Relaxed structures: Pm-3n Nb3Ge(110) on R-3c LaAlO3(11-20)

1 cell of Nb3Ge(110) on 1 of LaAlO3(11-20), with [001] along [1-10-1]; the film is strained by +4.2% and +3.9% in the plane and −3.0% along its normal. The learned potential PET-MAD placed the film on the substrate, for up to three pairs of terminations. DFT then relaxed up to 6 Å on each side of the interface, with the rest of the substrate held and the rest of the film rigid, and the same atoms of each slab alone.

The interface (14 Al, 8 Ge, 14 La, 24 Nb and 42 O atoms), relaxed in r2SCAN+rVV10:
102
Lattice="5.3394 0 0 -0.0204 7.5582 0 0 0 46.08" pbc="T T F"
O 3.661 0.018 6.803
O 1.663 3.761 6.799
O -0.013 5.671 7.706
La 2.653 5.672 7.726
O -0.005 1.888 7.831
La 2.662 1.891 7.767
Al 0.2 3.797 7.892
Al 5.107 7.542 7.894
O 3.891 3.825 8.903
O 1.415 7.513 8.912
O 1.177 3.83 9.402
O 4.129 7.504 9.403
O 2.667 1.89 10.386
Al 2.667 0.007 10.49
La -0.005 1.89 10.493
Al 2.662 3.771 10.489
La -0.015 5.671 10.513
O 2.654 5.668 10.581
O 1.22 0.08 11.706
O 4.11 3.7 11.704
O 3.873 0.086 11.972
O 1.455 3.691 11.972
O -0.015 5.669 13.017
Al 0 0 13.167
La 2.665 1.89 13.167
Al -0.01 3.779 13.167
La 2.654 5.669 13.167
O -0.005 1.89 13.318
O 3.919 3.885 14.429
O 1.39 7.452 14.429
O 1.249 3.885 14.58
O 4.06 7.452 14.58
O 2.665 1.89 15.692
Al 2.67 0 15.842
La -0.005 1.89 15.842
Al 2.659 3.779 15.842
La -0.015 5.669 15.842
O 2.654 5.669 15.992
O 1.26 0.106 17.104
O 4.07 3.673 17.104
O 3.929 0.106 17.255
O 1.4 3.673 17.255
O -0.015 5.669 18.366
Al 0 0 18.517
La 2.665 1.89 18.517
Al -0.01 3.779 18.517
La 2.654 5.669 18.517
O -0.005 1.89 18.667
O 1.448 7.45 19.712
O 3.908 3.88 19.771
O 1.233 3.873 19.971
O 4.102 7.471 19.99
O 2.667 1.895 21.04
Al 2.655 0.016 21.213
La 5.315 1.911 21.175
Al 2.668 3.765 21.216
La -0.012 5.669 21.167
O 2.661 5.665 21.334
O 1.131 0.113 22.266
O 4.096 3.66 22.446
O 1.429 3.673 22.745
O 3.846 0.127 22.778
O 5.285 5.685 23.676
Al 0.081 7.54 23.755
Al 5.273 3.827 23.871
La 2.718 5.591 23.882
O 0.003 1.856 24.141
La 2.646 1.932 24.094
O 1.615 7.451 24.734
O 3.889 3.812 25.122
Nb 5.157 2.233 26.34
Nb 1.688 7.17 26.7
Nb 3.611 4.568 27.144
Nb 0.971 4.585 27.323
Nb 4.628 0.099 27.839
Nb 2.224 1.746 28.018
Ge 4.912 2.742 29.009
Ge 2.423 6.418 29.122
Nb 5.041 5.68 29.664
Nb 2.291 3.659 29.758
Nb 0.996 0.86 30.656
Nb 3.667 0.875 30.733
Nb 4.998 3.696 31.574
Nb 2.32 5.555 31.58
Ge 2.33 2.737 32.436
Ge 4.991 6.515 32.435
Nb 4.999 1.78 33.291
Nb 2.318 7.472 33.293
Nb 0.992 4.624 34.194
Nb 3.659 4.626 34.197
Nb 2.33 1.765 35.135
Nb 4.988 7.496 35.135
Ge 4.999 2.716 35.947
Ge 2.32 6.545 35.948
Nb 2.324 3.815 36.804
Nb 4.994 5.447 36.805
Nb 1 0.852 37.725
Nb 3.673 0.856 37.727
Nb 5.003 3.567 38.628
Nb 2.313 5.708 38.629
Ge 2.33 2.812 39.226
Ge 4.987 6.465 39.227

The strained slab of Pm-3n Nb3Ge(110) alone (8 Ge and 24 Nb atoms), relaxed in r2SCAN+rVV10:
32
Lattice="5.3394 0 0 -0.0204 7.5582 0 0 0 25.92" pbc="T T F"
Nb 4.996 2.058 6.591
Nb 2.312 7.178 6.591
Nb 0.993 4.619 7.519
Nb 3.662 4.616 7.517
Nb 5.007 0.018 8.05
Nb 2.336 1.658 8.051
Ge 5.001 2.674 9.154
Ge 2.322 6.56 9.156
Nb 2.329 3.652 9.863
Nb 4.992 5.583 9.863
Nb 1.002 0.838 10.848
Nb 3.671 0.839 10.85
Nb 5.002 3.688 11.702
Nb 2.323 5.547 11.708
Ge 2.334 2.728 12.564
Ge 4.995 6.507 12.562
Nb 5.002 1.772 13.418
Nb 2.321 7.464 13.421
Nb 0.995 4.616 14.322
Nb 3.663 4.618 14.325
Nb 2.334 1.757 15.263
Nb 4.991 7.488 15.263
Ge 5.003 2.708 16.074
Ge 2.323 6.537 16.076
Nb 2.328 3.807 16.931
Nb 4.997 5.439 16.932
Nb 1.004 0.844 17.852
Nb 3.676 0.847 17.855
Nb 5.006 3.559 18.755
Nb 2.317 5.7 18.757
Ge 2.334 2.804 19.353
Ge 4.991 6.457 19.355

The interface (14 Al, 8 Ge, 14 La, 24 Nb and 42 O atoms), relaxed in r2SCAN+rVV10:
102
Lattice="5.3394 0 0 -0.0204 7.5582 0 0 0 46.08" pbc="T T F"
O 1.657 0.021 6.88
O 1.631 3.772 6.924
O 5.159 5.679 7.727
La 2.596 5.682 7.848
La 2.603 1.896 7.867
O 5.227 1.883 7.894
Al 0.139 3.81 7.994
Al 0.149 7.535 7.972
O 3.912 3.824 9.076
O 3.961 7.517 9.155
O 1.243 7.45 9.397
O 1.189 3.871 9.465
O 2.647 1.891 10.468
Al 2.665 0.006 10.592
La 5.32 1.877 10.595
Al 2.667 3.773 10.591
La 5.282 5.689 10.619
O 2.71 5.666 10.71
O 4.091 3.672 11.834
O 1.333 0.093 11.945
O 3.996 0.099 11.939
O 1.436 3.693 12.054
O -0.015 5.669 13.119
Al 0 0 13.269
La 2.665 1.89 13.269
Al -0.01 3.779 13.269
La 2.654 5.669 13.269
O -0.005 1.89 13.42
O 3.919 3.885 14.531
O 1.39 7.452 14.531
O 1.249 3.885 14.682
O 4.06 7.452 14.682
O 2.665 1.89 15.794
Al 2.67 0 15.944
La -0.005 1.89 15.944
Al 2.659 3.779 15.944
La -0.015 5.669 15.944
O 2.654 5.669 16.095
O 1.26 0.106 17.206
O 4.07 3.673 17.206
O 3.929 0.106 17.357
O 1.4 3.673 17.357
O -0.015 5.669 18.468
Al 0 0 18.619
La 2.665 1.89 18.619
Al -0.01 3.779 18.619
La 2.654 5.669 18.619
O -0.005 1.89 18.769
O 1.414 7.465 19.843
O 3.934 3.872 19.91
O 1.252 3.871 20.024
O 4.078 7.469 20.058
O 2.674 1.893 21.16
Al 2.644 0.014 21.3
La 5.31 1.888 21.302
Al 2.641 3.77 21.297
La 5.31 5.674 21.27
O 2.646 5.666 21.39
O 1.155 0.075 22.453
O 1.371 3.684 22.694
O 4.004 3.717 22.659
O 3.847 0.074 22.783
O 5.315 5.66 23.805
Al 0.025 3.81 23.931
La 2.619 5.67 23.899
Al -0.008 7.514 23.949
La 2.704 1.942 24.125
O 5.257 1.899 24.089
O 1.549 0.069 25.037
O 1.06 3.744 25.462
Nb 0.286 1.729 26.281
Nb 2.993 7.062 26.493
Nb 4.785 4.447 27.096
Nb 2.166 4.344 27.178
Nb 3.408 1.487 27.937
Nb 0.672 7.233 28.047
Ge 0.708 2.472 28.929
Ge 3.413 6.177 28.994
Nb 3.389 3.385 29.699
Nb 0.735 5.328 29.706
Nb 4.756 0.556 30.636
Nb 2.085 0.583 30.677
Nb 0.767 3.41 31.53
Nb 3.429 5.269 31.535
Ge 3.439 2.45 32.392
Ge 0.76 6.229 32.39
Nb 0.768 1.494 33.246
Nb 3.427 7.186 33.249
Nb 2.1 4.338 34.149
Nb 4.768 4.34 34.152
Nb 3.439 1.479 35.09
Nb 0.757 7.21 35.09
Ge 0.769 2.43 35.902
Ge 3.429 6.259 35.904
Nb 3.433 3.529 36.759
Nb 0.763 5.161 36.76
Nb 2.109 0.566 37.68
Nb 4.781 0.569 37.682
Nb 0.772 3.281 38.583
Nb 3.422 5.421 38.584
Ge 3.439 2.526 39.181
Ge 0.756 6.179 39.182

The interface (14 Al, 8 Ge, 14 La, 24 Nb and 42 O atoms), relaxed in r2SCAN+rVV10:
102
Lattice="5.3394 0 0 -0.0204 7.5582 0 0 0 46.08" pbc="T T F"
O 1.689 0.021 6.786
O 3.636 3.759 6.788
O -0.015 5.668 7.682
La 2.654 5.67 7.727
O -0.003 1.89 7.814
La 2.665 1.893 7.772
Al 5.11 3.799 7.876
Al 0.199 7.539 7.876
O 1.404 3.832 8.941
O 3.905 7.505 8.936
O 4.12 3.844 9.366
O 1.188 7.489 9.364
O 2.665 1.889 10.374
Al 2.655 0.007 10.49
La 5.334 1.892 10.496
Al 2.674 3.772 10.492
La 5.323 5.67 10.51
O 2.656 5.67 10.596
O 4.045 0.082 11.784
O 1.286 3.697 11.787
O 1.388 0.105 11.894
O 3.943 3.671 11.893
O -0.015 5.669 13.018
Al 0 0 13.169
La 2.665 1.89 13.169
Al -0.01 3.779 13.169
La 2.654 5.669 13.169
O -0.005 1.89 13.319
O 3.919 3.885 14.431
O 1.39 7.452 14.431
O 1.249 3.885 14.581
O 4.06 7.452 14.581
O 2.665 1.89 15.693
Al 2.67 0 15.844
La -0.005 1.89 15.844
Al 2.659 3.779 15.844
La -0.015 5.669 15.844
O 2.654 5.669 15.994
O 1.26 0.106 17.106
O 4.07 3.673 17.106
O 3.929 0.106 17.256
O 1.4 3.673 17.256
O -0.015 5.669 18.368
Al 0 0 18.518
La 2.665 1.89 18.518
Al -0.01 3.779 18.518
La 2.654 5.669 18.518
O -0.005 1.89 18.669
O 1.336 3.907 19.841
O 3.966 7.447 19.83
O 4.014 3.864 19.896
O 1.298 7.453 19.883
O 2.64 1.893 21.024
Al 2.697 0.019 21.204
La 5.331 1.899 21.191
Al 2.627 3.76 21.211
La -0.015 5.673 21.166
O 2.686 5.661 21.334
O 4.113 0.152 22.399
O 1.219 3.678 22.436
O 1.435 0.084 22.674
O 3.885 3.624 22.735
O 5.26 5.672 23.662
La 2.657 5.656 23.827
Al 5.248 7.529 23.796
Al 0.051 3.799 23.868
O 0.074 1.883 24.129
La 2.596 1.92 24.087
O 3.877 0.058 24.988
O 1.47 3.939 25.011
Nb 5.079 1.489 26.388
Nb 2.79 6.9 26.632
Nb 1.315 4.171 27.01
Nb 3.976 4.136 27.401
Nb 2.568 1.265 28.055
Nb 0.02 7.045 28.112
Ge 5.314 2.239 29.026
Ge 2.565 5.982 29.122
Nb 2.647 3.171 29.804
Nb 5.251 5.119 29.799
Nb 1.286 0.374 30.769
Nb 3.949 0.366 30.781
Nb 5.278 3.208 31.629
Nb 2.599 5.067 31.635
Ge 2.61 2.248 32.491
Ge 5.271 6.027 32.489
Nb 5.278 1.292 33.345
Nb 2.598 6.984 33.348
Nb 1.271 4.136 34.249
Nb 3.939 4.138 34.251
Nb 2.61 1.277 35.19
Nb 5.268 7.008 35.189
Ge 5.279 2.228 36.001
Ge 2.599 6.057 36.003
Nb 2.604 3.327 36.858
Nb 5.273 4.959 36.859
Nb 1.28 0.364 37.779
Nb 3.952 0.367 37.781
Nb 5.282 3.079 38.682
Nb 2.593 5.22 38.684
Ge 2.61 2.324 39.28
Ge 5.267 5.977 39.282
